Relaxed structures: In0.25Ga0.75As/In0.1875Al0.3125Ga0.5As0.4375P0.5625 on In0.25Al0.75As(001)

Each layer is strained to the substrate's lattice, and an alloy is one quasirandom cell.

Bulk In0.1875Al0.3125Ga0.5As0.4375P0.5625, strained in its (001) plane (5 Al, 7 As, 8 Ga, 3 In and 9 P atoms), relaxed in r2SCAN+rVV10:
32
Lattice="8.1614 0 0 0 8.1614 0 0 0 10.9248" pbc="T T T"
Ga 0.082 0.037 0.646
Al 0.039 4.048 0.593
Ga 3.999 0.033 0.733
Ga 4.046 4.048 0.685
As 6.136 3.974 1.948
As 6.141 0.098 1.984
P 2.017 0.02 2.085
As 2.029 4.066 2.062
Ga 2.042 2.007 3.422
In 6.147 6.103 3.439
Al 2.011 6.16 3.406
Al 6.111 2.054 3.465
P 0.022 2.127 4.697
P 4.046 2.031 4.779
P 0.116 6.035 4.808
As 3.971 6.14 4.892
In 0.03 0.036 6.145
Al 0.088 4.046 6.104
Ga 4.041 0.082 6.206
Al 3.997 4.008 6.16
As 6.142 3.975 7.407
P 6.039 0.102 7.495
P 2.022 4.058 7.525
P 2.112 0.017 7.6
Ga 2.003 2.046 8.856
Ga 6.158 2.006 8.885
Ga 2.02 6.112 8.858
In 6.151 6.147 8.883
P 0.026 2.024 10.198
As 4.056 2.037 10.219
P 0.114 6.137 10.294
As 3.981 6.124 10.321

A superlattice of the two layers (8 Al, 35 As, 29 Ga, 11 In and 13 P atoms), relaxed in r2SCAN:
96
Lattice="8.1614 0 0 0 8.1614 0 0 0 33.6465" pbc="T T T"
In 8.136 0.021 0.706
Ga 4.111 0.07 0.721
Ga 4.091 4.014 0.705
Ga 8.155 4.051 0.675
As 2.034 4.038 2.026
As 2.136 0.034 2.112
As 6.128 4.058 2.142
As 6.034 0.018 2.248
Ga 6.112 2.06 3.637
In 2.057 6.095 3.604
Ga 6.101 6.097 3.573
In 2.044 2.059 3.686
As 8.054 2.039 5.143
As 4.193 6.104 5.092
As 8.048 6.116 5.063
As 4.185 2.048 5.152
Ga 4.134 4.099 6.489
Ga 8.102 4.105 6.49
Ga 4.137 8.134 6.492
Ga 8.104 8.13 6.492
As 2.05 4.166 7.789
As 2.041 8.067 7.814
As 6.104 4.083 7.929
As 6.12 8.155 7.955
In 2.062 2.051 9.315
Ga 6.104 2.056 9.321
Ga 2.061 6.099 9.292
Ga 6.108 6.103 9.315
As 8.152 6.029 10.653
As 4.102 6.117 10.736
As 4.193 2.038 10.835
As 8.055 2.134 10.753
Ga 4.137 4.105 12.183
Ga 8.096 4.11 12.175
Ga 4.146 8.132 12.181
In 8.1 8.132 12.179
As 2.033 4.101 13.446
As 2.139 8.14 13.529
As 6.115 4.11 13.695
As 6.028 8.138 13.76
In 2.054 2.062 15.035
Ga 6.096 2.046 15.11
In 2.05 6.099 15.105
Ga 6.101 6.12 15.165
As 8.094 2.039 16.541
As 4.136 2.046 16.581
As 4.152 6.122 16.642
As 8.08 6.131 16.62
Al 8.142 4.054 17.946
Ga 0.017 0.037 17.98
Ga 4.053 0.025 18
Ga 4.093 4.063 17.963
P 2.03 0.011 19.328
As 6.122 0.107 19.349
As 6.115 3.967 19.319
As 2.044 4.084 19.316
Ga 2.052 2.009 20.68
Al 2.02 6.166 20.683
Al 6.099 2.054 20.816
In 6.134 6.104 20.778
P 0.042 2.13 21.984
P 4.026 2.033 22.09
P 0.131 6.038 22.096
As 3.953 6.144 22.203
In 0.04 0.039 23.433
Al 0.1 4.049 23.391
Ga 4.03 0.086 23.511
Al 3.986 4.011 23.462
As 6.145 3.978 24.69
P 6.043 0.103 24.782
P 2.019 4.062 24.822
P 2.108 0.018 24.901
Ga 2.004 2.048 26.145
Ga 6.163 2.007 26.17
Ga 2.018 6.115 26.152
In 6.151 6.147 26.174
P 0.033 2.027 27.481
As 4.054 2.038 27.502
P 0.118 6.14 27.583
As 3.976 6.128 27.612
Al 0.05 4.048 28.795
Ga 0.095 0.044 28.855
Ga 3.989 0.04 28.947
Ga 4.037 4.046 28.893
As 6.143 3.97 30.12
As 6.147 0.104 30.162
P 2.015 0.024 30.323
As 2.026 4.061 30.283
Al 6.122 2.058 31.631
Al 2.006 6.148 31.632
In 6.161 6.101 31.588
Ga 2.041 2.019 31.672
P 8.14 2.125 32.917
P 4.104 2.034 32.971
P 0.085 6.029 33.004
As 4.013 6.131 33.056
